Relaxed structures from a DFT study of B at the coincidence interface of Rh(111) with Ta-terminated WC-type TaN(0001)

They can include metastable forms and reference structures, such as a clean host or a free molecule. Learned potentials proposed many of the starting structures, and made any amorphous part.

A periodic cell (BN39Rh96Ta52), relaxed in r2SCAN with the first 42 atoms held:
188
Lattice="10.7495 0 0 -5.3747 9.3093 0 -5.3747 3.1031 24.1894" pbc="T T T"
Rh 2.995 0.157 0.047
Rh 0.379 0.377 0.047
Rh -3.879 7.311 0.047
N 0.799 2.875 20.367
N 3.673 3.554 20.371
N -4.192 4.278 20.402
N -1.276 5.026 20.371
N 1.623 5.718 20.35
N -6.252 6.426 20.367
N -3.349 7.147 20.393
N -0.427 7.853 20.367
N 2.473 8.575 20.371
N -5.403 9.31 20.393
N -2.502 10.007 20.393
N 0.404 10.711 20.402
N -7.465 11.475 20.402
Ta 0.372 4.586 21.834
Ta 3.23 5.201 21.834
Ta 1.268 7.368 21.834
Ta -3.751 8.821 21.839
Ta 5.277 3.033 21.867
Ta -2.529 3.896 21.867
Ta -4.65 5.93 21.858
Ta -1.665 6.715 21.858
Ta -6.618 8.068 21.858
Ta -0.798 9.489 21.858
Ta -8.628 10.225 21.867
Ta -5.806 11.045 21.858
Ta -2.97 11.681 21.858
Rh 0.361 3.271 24.041
Rh 3.103 3.512 24.026
Rh -1.027 5.54 24.026
Rh 1.623 5.718 23.971
Rh -6.376 5.848 24.041
Rh 0.135 8.035 24.041
Rh -7.955 8.103 24.026
Rh -5.049 8.054 24.039
Rh -2.438 8.081 24.039
Rh -3.767 10.329 24.039
Rh -3.614 5.725 24.094
Rh -6.501 10.251 24.094
Rh -1.139 10.488 24.094
Rh 5.678 1.82 2.125
Rh 8.341 1.881 2.125
Rh 4.3 4.127 2.122
Rh -1.108 4.198 2.123
Rh 1.628 4.17 2.114
Rh 6.957 4.159 2.119
Rh 0.267 6.489 2.114
Rh 2.957 6.511 2.116
Rh 1.659 8.844 2.126
Rh 2.997 1.8 2.163
Rh 0.28 1.901 2.17
Rh -2.471 6.49 2.158
Rh 5.593 6.48 2.166
Rh -3.758 8.826 2.236
Rh -1.024 8.788 2.171
Rh 4.324 8.88 2.162
Rh -1.073 1.087 4.336
Rh 4.314 1.054 4.332
Rh 7 1.063 4.316
Rh -2.425 3.414 4.309
Rh 0.267 3.425 4.317
Rh 2.951 3.4 4.317
Rh 5.633 3.39 4.307
Rh -3.782 5.723 4.329
Rh -1.074 5.736 4.32
Rh 1.612 5.73 4.307
Rh 4.275 5.72 4.321
Rh 0.289 8.038 4.328
Rh 2.957 8.048 4.329
Rh 1.613 1.078 4.356
Rh -5.122 8.047 4.36
Rh -2.409 8.04 4.357
Rh -1.087 2.629 6.493
Rh 1.589 2.644 6.489
Rh 6.983 2.625 6.469
Rh 4.287 2.65 6.482
Rh -2.412 4.966 6.489
Rh 0.255 4.959 6.513
Rh 2.952 4.96 6.517
Rh 5.645 4.959 6.49
Rh -3.76 7.275 6.521
Rh -1.061 7.288 6.526
Rh 1.607 7.273 6.541
Rh 4.289 7.264 6.53
Rh -5.113 9.594 6.517
Rh -2.431 9.605 6.505
Rh 0.263 9.609 6.504
Rh 2.945 9.584 6.503
Rh 3 1.833 8.628
Rh 5.61 1.897 8.649
Rh 7.017 4.198 8.64
Rh 0.176 1.793 8.677
Rh 8.295 1.8 8.651
Rh -1.097 4.17 8.683
Rh 4.322 4.239 8.69
Rh 1.605 4.306 8.673
Rh -2.398 6.529 8.706
Rh 5.683 6.511 8.729
Rh -3.77 8.813 8.706
Rh 1.567 8.831 8.708
Rh 4.297 8.794 8.716
Rh -1.105 8.864 8.727
Rh 0.239 6.524 8.764
Rh 2.961 6.537 8.768
B 1.638 2.684 9.84
Rh -2.431 3.3 10.792
Rh 5.693 3.493 10.813
Rh 1.471 10.399 10.836
Rh -1.028 5.583 11.027
Rh -3.641 5.696 10.959
Rh 4.316 5.844 11.031
Rh -5.087 8.027 11.014
Rh 0.138 8.022 11.043
Rh -2.436 8.095 11.022
Rh 2.774 8.07 11.044
Rh -6.6 10.263 10.988
Rh -1.128 10.493 10.966
Rh 0.189 3.303 11.101
Rh 3.09 3.549 11.096
Rh 1.593 5.749 11.137
Rh -3.835 10.309 11.071
Ta -0.426 1.701 13.227
Ta 2.424 2.352 13.24
Ta 5.29 3.028 13.204
Ta -2.518 3.885 13.193
Ta -4.641 5.92 13.21
Ta -1.663 6.71 13.214
Ta 4.135 8.061 13.216
Ta -3.751 8.79 13.244
Ta -0.801 9.496 13.213
Ta 2.123 10.225 13.206
Ta 0.387 4.6 13.268
Ta 3.234 5.205 13.263
Ta 1.271 7.381 13.256
N -2.081 2.156 14.674
N 0.807 2.868 14.71
N 3.681 3.549 14.707
N -4.182 4.276 14.668
N -1.268 5.021 14.702
N 1.63 5.723 14.738
N 4.503 6.424 14.71
N -3.344 7.137 14.681
N -0.426 7.853 14.708
N 2.476 8.577 14.708
N -5.398 9.298 14.686
N -2.499 9.998 14.682
N 0.404 10.707 14.675
Ta 2.457 2.367 16.108
Ta 5.349 3.08 16.095
Ta -2.513 3.809 16.092
Ta 0.384 4.526 16.117
Ta 3.281 5.233 16.117
Ta -4.582 5.948 16.099
Ta -1.686 6.67 16.102
Ta 1.218 7.39 16.116
Ta -6.639 8.106 16.104
Ta -3.748 8.816 16.102
Ta -0.846 9.528 16.101
Ta 2.049 10.255 16.096
Ta -5.813 10.975 16.103
N 0.8 2.85 17.54
N 3.698 3.556 17.54
N -4.167 4.279 17.536
N -1.28 5.002 17.538
N 1.626 5.717 17.542
N -6.228 6.432 17.539
N -3.341 7.146 17.538
N -0.443 7.865 17.539
N 2.461 8.59 17.54
N -5.401 9.302 17.539
N -2.504 10.007 17.539
N 0.393 10.726 17.538
N -7.47 11.453 17.538
Ta 5.346 3.082 18.98
Ta -2.517 3.812 18.979
Ta 0.38 4.528 18.968
Ta 3.277 5.234 18.968
Ta -4.585 5.952 18.976
Ta -1.689 6.673 18.974
Ta 1.217 7.39 18.968
Ta -6.64 8.109 18.975
Ta -3.75 8.82 18.977
Ta -0.849 9.53 18.976
Ta -8.703 10.257 18.98
Ta -5.816 10.978 18.977
Ta -2.921 11.678 18.975

A periodic cell (BN39Rh96Ta52), relaxed in r2SCAN with the first 42 atoms held:
188
Lattice="10.7495 0 0 -5.3747 9.3093 0 -5.3747 3.1031 24.1894" pbc="T T T"
Rh 2.995 0.157 0.047
Rh 0.379 0.377 0.047
Rh -3.879 7.311 0.047
N 0.799 2.875 20.367
N 3.673 3.554 20.371
N -4.192 4.278 20.402
N -1.276 5.026 20.371
N 1.623 5.718 20.35
N -6.252 6.426 20.367
N -3.349 7.147 20.393
N -0.427 7.853 20.367
N 2.473 8.575 20.371
N -5.403 9.31 20.393
N -2.502 10.007 20.393
N 0.404 10.711 20.402
N -7.465 11.475 20.402
Ta 0.372 4.586 21.834
Ta 3.23 5.201 21.834
Ta 1.268 7.368 21.834
Ta -3.751 8.821 21.839
Ta 5.277 3.033 21.867
Ta -2.529 3.896 21.867
Ta -4.65 5.93 21.858
Ta -1.665 6.715 21.858
Ta -6.618 8.068 21.858
Ta -0.798 9.489 21.858
Ta -8.628 10.225 21.867
Ta -5.806 11.045 21.858
Ta -2.97 11.681 21.858
Rh 0.361 3.271 24.041
Rh 3.103 3.512 24.026
Rh -1.027 5.54 24.026
Rh 1.623 5.718 23.971
Rh -6.376 5.848 24.041
Rh 0.135 8.035 24.041
Rh -7.955 8.103 24.026
Rh -5.049 8.054 24.039
Rh -2.438 8.081 24.039
Rh -3.767 10.329 24.039
Rh -3.614 5.725 24.094
Rh -6.501 10.251 24.094
Rh -1.139 10.488 24.094
Rh 5.684 1.814 2.118
Rh 8.348 1.877 2.118
Rh 4.303 4.121 2.124
Rh -1.1 4.192 2.125
Rh 1.634 4.165 2.116
Rh 6.962 4.152 2.122
Rh 0.273 6.484 2.114
Rh 2.96 6.505 2.116
Rh 1.665 8.839 2.118
Rh 3.002 1.796 2.162
Rh 0.287 1.898 2.171
Rh -2.464 6.484 2.161
Rh 5.597 6.473 2.169
Rh -3.752 8.822 2.237
Rh -1.017 8.784 2.168
Rh 4.33 8.876 2.161
Rh -1.065 1.086 4.33
Rh 4.322 1.053 4.329
Rh 7.007 1.057 4.306
Rh -2.41 3.402 4.308
Rh 0.282 3.417 4.329
Rh 2.955 3.392 4.326
Rh 5.636 3.379 4.306
Rh -3.773 5.71 4.324
Rh -1.059 5.723 4.322
Rh 1.619 5.717 4.314
Rh 4.28 5.707 4.322
Rh 0.302 8.029 4.32
Rh 2.964 8.039 4.322
Rh 1.622 1.079 4.361
Rh -5.114 8.045 4.355
Rh -2.397 8.04 4.354
Rh -1.073 2.612 6.5
Rh 1.6 2.631 6.531
Rh 4.286 2.63 6.493
Rh 6.991 2.608 6.463
Rh -2.398 4.937 6.48
Rh 0.283 4.948 6.54
Rh 2.949 4.947 6.537
Rh 5.656 4.933 6.484
Rh -3.746 7.265 6.485
Rh -1.041 7.288 6.51
Rh 1.619 7.26 6.535
Rh 4.293 7.259 6.511
Rh -5.121 9.592 6.51
Rh -2.401 9.607 6.507
Rh 0.278 9.601 6.496
Rh 2.95 9.58 6.491
Rh 8.313 1.788 8.65
Rh 5.608 1.875 8.644
Rh 7.041 4.14 8.632
Rh -2.288 6.441 8.634
Rh 5.597 6.445 8.646
Rh -3.757 8.915 8.644
Rh 0.236 1.809 8.727
Rh 2.933 1.866 8.707
Rh -1.041 4.122 8.711
Rh 4.302 4.186 8.7
Rh 1.579 8.813 8.707
Rh 4.272 8.805 8.687
Rh -1.07 8.875 8.71
Rh 1.62 4.164 8.76
Rh 0.29 6.497 8.768
Rh 2.953 6.503 8.766
B -3.71 7.252 9.796
Rh -2.379 3.286 10.826
Rh 5.705 3.468 10.8
Rh 1.497 10.391 10.827
Rh 0.333 3.326 11.02
Rh 3.05 3.516 11.034
Rh -3.598 5.611 11.034
Rh -0.98 5.575 11.043
Rh 4.335 5.809 11.035
Rh 0.178 8.028 11.028
Rh 2.823 8.076 11.046
Rh -6.544 10.296 10.955
Rh -3.794 10.398 11.027
Rh -1.117 10.504 10.967
Rh 1.63 5.729 11.128
Rh -5.136 8.091 11.053
Rh -2.383 8.124 11.092
Ta -0.433 1.726 13.211
Ta 2.417 2.37 13.217
Ta 5.302 3.044 13.196
Ta -2.515 3.886 13.218
Ta -4.649 5.943 13.234
Ta -1.653 6.71 13.226
Ta 4.121 8.067 13.248
Ta -3.762 8.831 13.23
Ta -0.781 9.509 13.221
Ta 2.123 10.236 13.203
Ta 0.377 4.582 13.252
Ta 3.234 5.197 13.253
Ta 1.272 7.376 13.252
N -2.081 2.163 14.679
N 0.806 2.873 14.705
N 3.682 3.556 14.703
N -4.184 4.287 14.676
N -1.268 5.024 14.71
N 1.627 5.72 14.729
N 4.496 6.427 14.72
N -3.345 7.152 14.68
N -0.423 7.857 14.708
N 2.472 8.58 14.712
N -5.4 9.311 14.685
N -2.498 10.009 14.675
N 0.407 10.717 14.677
Ta 2.457 2.372 16.101
Ta 5.348 3.086 16.095
Ta -2.514 3.815 16.1
Ta 0.383 4.529 16.114
Ta 3.278 5.235 16.115
Ta -4.583 5.956 16.106
Ta -1.687 6.676 16.104
Ta 1.217 7.392 16.115
Ta -6.64 8.112 16.111
Ta -3.747 8.823 16.099
Ta -0.847 9.534 16.101
Ta 2.048 10.26 16.098
Ta -5.813 10.98 16.1
N 0.799 2.853 17.538
N 3.697 3.559 17.538
N -4.169 4.282 17.54
N -1.28 5.006 17.54
N 1.625 5.719 17.541
N -6.23 6.435 17.542
N -3.342 7.151 17.539
N -0.442 7.868 17.539
N 2.459 8.593 17.541
N -5.4 9.307 17.54
N -2.504 10.011 17.537
N 0.392 10.73 17.538
N -7.47 11.455 17.539
Ta 5.345 3.083 18.98
Ta -2.518 3.814 18.981
Ta 0.38 4.529 18.967
Ta 3.276 5.235 18.968
Ta -4.586 5.954 18.977
Ta -1.689 6.675 18.975
Ta 1.216 7.391 18.968
Ta -6.641 8.111 18.976
Ta -3.75 8.822 18.976
Ta -0.849 9.532 18.976
Ta -8.703 10.258 18.981
Ta -5.816 10.979 18.976
Ta -2.921 11.68 18.973

A periodic cell (BN39Rh96Ta52), relaxed in r2SCAN with the first 42 atoms held:
188
Lattice="10.7495 0 0 -5.3747 9.3093 0 -5.3747 3.1031 24.1894" pbc="T T T"
Rh 2.995 0.157 0.047
Rh 0.379 0.377 0.047
Rh -3.879 7.311 0.047
N 0.799 2.875 20.367
N 3.673 3.554 20.371
N -4.192 4.278 20.402
N -1.276 5.026 20.371
N 1.623 5.718 20.35
N -6.252 6.426 20.367
N -3.349 7.147 20.393
N -0.427 7.853 20.367
N 2.473 8.575 20.371
N -5.403 9.31 20.393
N -2.502 10.007 20.393
N 0.404 10.711 20.402
N -7.465 11.475 20.402
Ta 0.372 4.586 21.834
Ta 3.23 5.201 21.834
Ta 1.268 7.368 21.834
Ta -3.751 8.821 21.839
Ta 5.277 3.033 21.867
Ta -2.529 3.896 21.867
Ta -4.65 5.93 21.858
Ta -1.665 6.715 21.858
Ta -6.618 8.068 21.858
Ta -0.798 9.489 21.858
Ta -8.628 10.225 21.867
Ta -5.806 11.045 21.858
Ta -2.97 11.681 21.858
Rh 0.361 3.271 24.041
Rh 3.103 3.512 24.026
Rh -1.027 5.54 24.026
Rh 1.623 5.718 23.971
Rh -6.376 5.848 24.041
Rh 0.135 8.035 24.041
Rh -7.955 8.103 24.026
Rh -5.049 8.054 24.039
Rh -2.438 8.081 24.039
Rh -3.767 10.329 24.039
Rh -3.614 5.725 24.094
Rh -6.501 10.251 24.094
Rh -1.139 10.488 24.094
Rh 5.68 1.819 2.124
Rh 8.344 1.88 2.125
Rh 4.302 4.124 2.125
Rh -1.104 4.195 2.124
Rh 1.632 4.166 2.114
Rh 6.959 4.156 2.125
Rh 0.269 6.486 2.113
Rh 2.959 6.507 2.114
Rh 1.661 8.841 2.124
Rh 3 1.798 2.157
Rh 0.285 1.898 2.164
Rh -2.469 6.487 2.163
Rh 5.596 6.476 2.169
Rh -3.756 8.825 2.233
Rh -1.023 8.789 2.17
Rh 4.327 8.878 2.16
Rh -1.065 1.087 4.331
Rh 4.311 1.057 4.329
Rh 7.004 1.063 4.31
Rh -2.417 3.41 4.313
Rh 0.275 3.414 4.319
Rh 2.954 3.393 4.324
Rh 5.636 3.386 4.314
Rh -3.777 5.718 4.336
Rh -1.07 5.726 4.322
Rh 1.616 5.718 4.304
Rh 4.283 5.71 4.321
Rh 0.288 8.035 4.317
Rh 2.966 8.046 4.318
Rh 1.618 1.079 4.359
Rh -5.11 8.046 4.357
Rh -2.412 8.041 4.358
Rh -1.076 2.616 6.492
Rh 1.599 2.626 6.522
Rh 4.284 2.633 6.495
Rh 6.986 2.619 6.472
Rh 0.283 4.938 6.516
Rh 2.945 4.945 6.527
Rh 5.647 4.948 6.5
Rh -2.398 4.954 6.498
Rh -3.758 7.272 6.522
Rh -1.063 7.294 6.511
Rh 1.612 7.266 6.496
Rh 4.298 7.265 6.512
Rh -5.109 9.597 6.517
Rh -2.425 9.614 6.521
Rh 0.255 9.604 6.487
Rh 2.959 9.579 6.49
Rh 8.325 1.805 8.644
Rh 7.031 4.185 8.641
Rh 1.577 8.905 8.648
Rh 0.247 1.807 8.72
Rh 2.921 1.86 8.707
Rh 5.594 1.886 8.65
Rh -1.06 4.121 8.698
Rh 1.613 4.135 8.749
Rh 4.314 4.192 8.699
Rh 0.159 6.434 8.672
Rh -2.417 6.527 8.704
Rh 3.032 6.46 8.695
Rh 5.694 6.505 8.732
Rh -3.769 8.83 8.711
Rh 4.325 8.806 8.7
Rh -1.125 8.879 8.725
B 1.545 7.248 9.83
Rh -2.391 3.301 10.806
Rh 5.711 3.49 10.814
Rh 1.494 10.44 10.834
Rh -6.535 10.318 10.944
Rh 0.352 3.319 11.033
Rh 3.065 3.508 11.023
Rh -3.628 5.694 10.961
Rh 4.361 5.806 11.038
Rh -5.108 8.043 11.023
Rh -2.45 8.087 10.997
Rh -3.804 10.359 11.018
Rh -1.121 10.492 10.966
Rh -1.033 5.54 11.056
Rh 0.078 8.025 11.109
Rh 2.843 8.167 11.121
Rh 1.634 5.655 11.166
Ta -0.429 1.723 13.211
Ta 2.412 2.371 13.211
Ta 5.293 3.031 13.198
Ta -2.52 3.893 13.197
Ta -4.625 5.925 13.216
Ta -1.66 6.73 13.215
Ta -3.743 8.817 13.214
Ta -0.799 9.516 13.234
Ta 2.135 10.21 13.203
Ta 0.355 4.585 13.266
Ta 3.246 5.193 13.26
Ta 1.278 7.374 13.276
Ta -6.582 8.045 13.262
N -2.081 2.157 14.671
N 0.803 2.872 14.705
N 3.683 3.55 14.704
N -4.181 4.279 14.672
N -1.276 5.025 14.707
N 1.628 5.716 14.734
N 4.509 6.417 14.722
N -3.339 7.148 14.677
N -0.42 7.857 14.711
N 2.483 8.572 14.715
N -5.392 9.306 14.683
N -2.499 10.009 14.676
N 0.409 10.712 14.68
Ta 2.457 2.37 16.101
Ta 5.351 3.082 16.095
Ta -2.513 3.811 16.093
Ta 0.382 4.527 16.117
Ta 3.28 5.231 16.118
Ta -4.579 5.95 16.102
Ta -1.685 6.674 16.103
Ta 1.22 7.389 16.121
Ta -6.635 8.106 16.115
Ta -3.745 8.821 16.095
Ta -0.844 9.533 16.104
Ta 2.051 10.257 16.097
Ta -5.812 10.976 16.099
N 0.8 2.851 17.538
N 3.698 3.556 17.539
N -4.166 4.28 17.538
N -1.28 5.004 17.539
N 1.627 5.716 17.543
N -6.226 6.431 17.543
N -3.34 7.149 17.537
N -0.442 7.866 17.541
N 2.462 8.591 17.543
N -5.397 9.305 17.539
N -2.504 10.01 17.537
N 0.394 10.728 17.539
N -7.469 11.453 17.538
Ta 5.346 3.082 18.98
Ta -2.517 3.813 18.98
Ta 0.38 4.528 18.968
Ta 3.277 5.234 18.969
Ta -4.585 5.952 18.976
Ta -1.689 6.674 18.974
Ta 1.217 7.39 18.969
Ta -6.639 8.109 18.977
Ta -3.749 8.821 18.975
Ta -0.848 9.531 18.977
Ta -8.702 10.258 18.981
Ta -5.815 10.978 18.976
Ta -2.921 11.679 18.973

A periodic cell (BN39Rh96Ta52), relaxed in r2SCAN with the first 42 atoms held:
188
Lattice="10.7495 0 0 -5.3747 9.3093 0 -5.3747 3.1031 24.1894" pbc="T T T"
Rh 2.995 0.157 0.047
Rh 0.379 0.377 0.047
Rh -3.879 7.311 0.047
N 0.799 2.875 20.367
N 3.673 3.554 20.371
N -4.192 4.278 20.402
N -1.276 5.026 20.371
N 1.623 5.718 20.35
N -6.252 6.426 20.367
N -3.349 7.147 20.393
N -0.427 7.853 20.367
N 2.473 8.575 20.371
N -5.403 9.31 20.393
N -2.502 10.007 20.393
N 0.404 10.711 20.402
N -7.465 11.475 20.402
Ta 0.372 4.586 21.834
Ta 3.23 5.201 21.834
Ta 1.268 7.368 21.834
Ta -3.751 8.821 21.839
Ta 5.277 3.033 21.867
Ta -2.529 3.896 21.867
Ta -4.65 5.93 21.858
Ta -1.665 6.715 21.858
Ta -6.618 8.068 21.858
Ta -0.798 9.489 21.858
Ta -8.628 10.225 21.867
Ta -5.806 11.045 21.858
Ta -2.97 11.681 21.858
Rh 0.361 3.271 24.041
Rh 3.103 3.512 24.026
Rh -1.027 5.54 24.026
Rh 1.623 5.718 23.971
Rh -6.376 5.848 24.041
Rh 0.135 8.035 24.041
Rh -7.955 8.103 24.026
Rh -5.049 8.054 24.039
Rh -2.438 8.081 24.039
Rh -3.767 10.329 24.039
Rh -3.614 5.725 24.094
Rh -6.501 10.251 24.094
Rh -1.139 10.488 24.094
Rh 5.681 1.838 2.126
Rh 8.346 1.898 2.121
Rh 4.302 4.144 2.126
Rh -1.102 4.212 2.117
Rh 1.635 4.184 2.112
Rh 6.959 4.175 2.125
Rh 0.272 6.504 2.114
Rh 2.96 6.524 2.115
Rh 1.663 8.86 2.123
Rh 3.001 1.816 2.162
Rh 0.286 1.916 2.164
Rh -2.466 6.506 2.164
Rh 5.595 6.494 2.171
Rh -3.756 8.841 2.237
Rh -1.019 8.807 2.173
Rh 4.328 8.894 2.161
Rh -1.063 1.112 4.328
Rh 4.312 1.086 4.331
Rh 7.008 1.093 4.307
Rh -2.413 3.441 4.305
Rh 0.28 3.447 4.319
Rh 2.952 3.428 4.325
Rh 5.634 3.418 4.314
Rh -3.778 5.748 4.335
Rh 4.282 5.744 4.328
Rh -1.065 5.754 4.319
Rh 1.622 5.752 4.311
Rh 0.295 8.062 4.322
Rh 2.968 8.071 4.32
Rh 1.613 1.107 4.356
Rh -5.114 8.073 4.366
Rh -2.407 8.068 4.362
Rh -1.064 2.655 6.483
Rh 1.6 2.672 6.527
Rh 4.274 2.672 6.496
Rh 6.996 2.658 6.463
Rh -2.395 4.989 6.484
Rh 0.289 4.985 6.516
Rh 2.951 4.994 6.539
Rh 5.643 4.987 6.503
Rh -3.754 7.307 6.525
Rh -1.042 7.306 6.51
Rh 1.616 7.304 6.531
Rh 4.297 7.292 6.537
Rh -5.114 9.63 6.521
Rh 0.274 9.649 6.475
Rh 2.957 9.631 6.488
Rh -2.428 9.663 6.505
Rh 8.35 1.874 8.633
Rh 5.617 2.019 8.622
Rh -3.707 4.246 8.637
Rh -1.182 8.837 8.638
Rh 0.251 1.846 8.721
Rh 2.905 1.91 8.704
Rh -1.03 4.191 8.664
Rh 4.294 4.264 8.715
Rh -5.062 6.547 8.734
Rh -2.381 6.542 8.691
Rh 0.274 6.513 8.744
Rh 1.663 8.842 8.659
Rh 4.308 8.848 8.716
Rh -3.777 8.87 8.711
Rh 1.622 4.21 8.763
Rh 2.957 6.549 8.771
B 0.202 9.658 9.813
Rh -2.368 3.425 10.746
Rh 5.704 3.656 10.859
Rh 0.325 3.365 11.011
Rh 3.038 3.59 11.033
Rh -1.004 5.63 10.994
Rh -3.611 5.79 10.958
Rh 4.299 5.929 11.05
Rh -5.095 8.104 11.008
Rh -2.452 8.151 11.009
Rh -6.562 10.367 10.953
Rh -3.803 10.416 11.02
Rh 1.561 10.626 10.96
Rh 1.612 5.785 11.129
Rh 0.115 8.006 11.097
Rh 2.783 8.156 11.079
Rh -1.15 10.611 11.063
Ta -0.425 1.705 13.212
Ta 2.4 2.373 13.219
Ta 5.293 3.001 13.207
Ta -2.529 3.844 13.181
Ta 0.367 4.583 13.243
Ta -4.646 5.889 13.207
Ta -1.676 6.698 13.208
Ta -6.6 8.038 13.224
Ta -3.752 8.806 13.212
Ta -0.819 9.472 13.243
Ta 3.235 5.186 13.253
Ta 1.285 7.366 13.276
Ta 2.126 10.162 13.26
N -2.085 2.134 14.677
N 0.799 2.863 14.703
N 3.683 3.538 14.705
N -4.186 4.257 14.669
N -1.281 5.007 14.691
N 1.626 5.704 14.732
N 4.506 6.407 14.71
N -3.351 7.13 14.668
N -0.431 7.836 14.716
N 2.481 8.547 14.735
N -5.398 9.29 14.68
N -2.504 9.995 14.675
N 0.404 10.686 14.687
Ta 2.454 2.359 16.101
Ta 5.347 3.067 16.097
Ta -2.516 3.798 16.089
Ta 0.379 4.516 16.109
Ta 3.279 5.22 16.114
Ta -4.583 5.938 16.096
Ta -1.691 6.659 16.098
Ta 1.216 7.373 16.124
Ta -6.635 8.092 16.109
Ta -3.75 8.808 16.093
Ta -0.851 9.517 16.108
Ta 2.048 10.241 16.113
Ta -5.814 10.965 16.099
N 0.798 2.845 17.537
N 3.696 3.549 17.539
N -4.168 4.271 17.536
N -1.282 4.994 17.535
N 1.624 5.706 17.542
N -6.228 6.423 17.54
N -3.343 7.139 17.534
N -0.446 7.856 17.541
N 2.462 8.579 17.547
N -5.399 9.296 17.538
N -2.508 10.001 17.537
N 0.39 10.718 17.543
N -7.469 11.447 17.54
Ta 5.345 3.078 18.981
Ta -2.518 3.809 18.979
Ta 0.379 4.524 18.966
Ta 3.276 5.229 18.967
Ta -4.586 5.948 18.975
Ta -1.691 6.669 18.972
Ta 1.216 7.385 18.97
Ta -6.64 8.104 18.976
Ta -3.751 8.816 18.974
Ta -0.85 9.527 18.978
Ta -8.703 10.253 18.985
Ta -5.816 10.974 18.976
Ta -2.922 11.675 18.973
